Relaxed structures from a DFT study of RuO4 adsorbed on bare α-quartz SiO2(0001), closed by siloxane bridges

They can include metastable forms and reference structures, such as a clean host or a free molecule. Learned potentials proposed many of the starting structures, and made any amorphous part.

A slab (H14O81RuSi35), relaxed in r2SCAN+rVV10 with the first 56 atoms held:
131
Lattice="12.8783 0 0 -6.4392 11.153 0 0 0 25" pbc="T T F"
O 4.898 0.035 5
H 0.004 0.703 5.009
O 0.299 1.628 5
H 8.283 2.296 5.009
O 8.578 3.221 5
H 3.683 3.89 5.009
O 3.978 4.815 5
H -0.916 5.483 5.009
O -0.621 6.408 5
H 7.363 7.076 5.009
O 7.658 8.001 5
H 2.764 8.669 5.009
O 3.058 9.595 5
H -1.836 10.263 5.009
H 6.634 0.006 5.192
H 2.035 1.599 5.192
H 10.314 3.192 5.192
H 5.714 4.786 5.192
H 1.115 6.379 5.192
H -3.485 7.972 5.192
H 4.794 9.565 5.192
O 7.541 0.274 5.441
O 2.942 1.867 5.441
O -1.658 3.46 5.441
O 6.621 5.053 5.441
O 2.022 6.647 5.441
O -2.578 8.24 5.441
O 5.701 9.833 5.441
Si 4.106 0.968 6.098
Si -0.493 2.562 6.098
Si 7.786 4.155 6.098
Si 3.187 5.748 6.098
Si -1.413 7.341 6.098
Si 6.866 8.935 6.098
Si 2.267 10.528 6.098
O 9.677 0.513 6.697
O 5.077 2.107 6.697
O 0.478 3.7 6.697
O 8.757 5.293 6.697
O 4.157 6.887 6.697
O -0.442 8.48 6.697
O -5.042 10.073 6.697
O -0.869 1.538 7.291
O 7.41 3.131 7.291
O 2.81 4.724 7.291
O -1.789 6.317 7.291
O 6.49 7.911 7.291
O 1.891 9.504 7.291
O -2.709 11.097 7.291
Si 10.744 0.739 7.89
Si 6.144 2.333 7.89
Si 1.545 3.926 7.89
Si -3.054 5.519 7.89
Si 5.224 7.113 7.89
Si 0.625 8.706 7.89
Si -3.974 10.299 7.89
O 6.543 0.881 8.46
O 1.946 2.472 8.452
O 10.222 4.066 8.456
O 5.628 5.661 8.454
O 1.02 7.252 8.456
O -3.573 8.847 8.458
O 4.703 10.439 8.456
O 10.16 1.576 9.137
O 5.552 3.169 9.133
O 0.956 4.758 9.135
O -3.644 6.354 9.134
O 4.634 7.947 9.134
O 0.037 9.541 9.135
O -4.57 11.132 9.131
Si 1.859 1.479 9.712
Si 10.144 3.077 9.721
Si 5.541 4.67 9.716
Si 0.94 6.259 9.717
Si -3.656 7.854 9.719
Si 4.621 9.447 9.718
Si 0.023 11.041 9.721
O 7.705 0.244 10.692
O 0.546 1.589 10.659
O 3.103 1.827 10.682
O 8.831 3.178 10.671
O -1.494 3.446 10.691
O 4.227 4.785 10.662
O 6.784 5.021 10.69
O -0.373 6.357 10.667
O 2.185 6.618 10.684
O 7.909 7.959 10.668
O -2.413 8.209 10.691
O 3.31 9.554 10.668
O 5.865 9.803 10.688
O -1.29 11.144 10.672
Si 7.831 0.319 12.307
Si 0.504 1.434 12.284
Si 3.233 1.911 12.296
Si 8.786 3.027 12.297
Si -1.369 3.508 12.307
Si 4.185 4.622 12.286
Si 6.908 5.098 12.305
Si -0.414 6.214 12.293
Si 2.31 6.696 12.299
Si 7.865 7.806 12.293
Si -2.289 8.284 12.306
Si 3.268 9.401 12.294
Si 5.993 9.88 12.303
Si -1.334 10.993 12.297
O 8.861 1.476 12.712
O 4.27 3.067 12.681
O -0.333 4.663 12.72
O 7.939 6.255 12.709
O 3.346 7.848 12.706
O -1.259 9.441 12.713
O -5.852 11.037 12.702
O -0.848 2.083 12.838
O 2.834 5.274 12.848
O 3.758 0.498 12.856
O 6.377 0.596 12.938
O 1.775 2.199 12.921
O 7.439 3.683 12.857
O 10.056 3.787 12.939
O 5.453 5.379 12.933
O -1.761 6.866 12.854
O 0.855 6.985 12.919
O 6.52 8.464 12.854
O -3.743 8.563 12.936
O 1.922 10.055 12.856
O 4.539 10.159 12.934
O 0.283 3.046 15.438
O 3.001 3.481 15.371
O 1.266 5.613 15.508
Ru 1.534 4.024 15.993
O 1.587 3.958 17.672
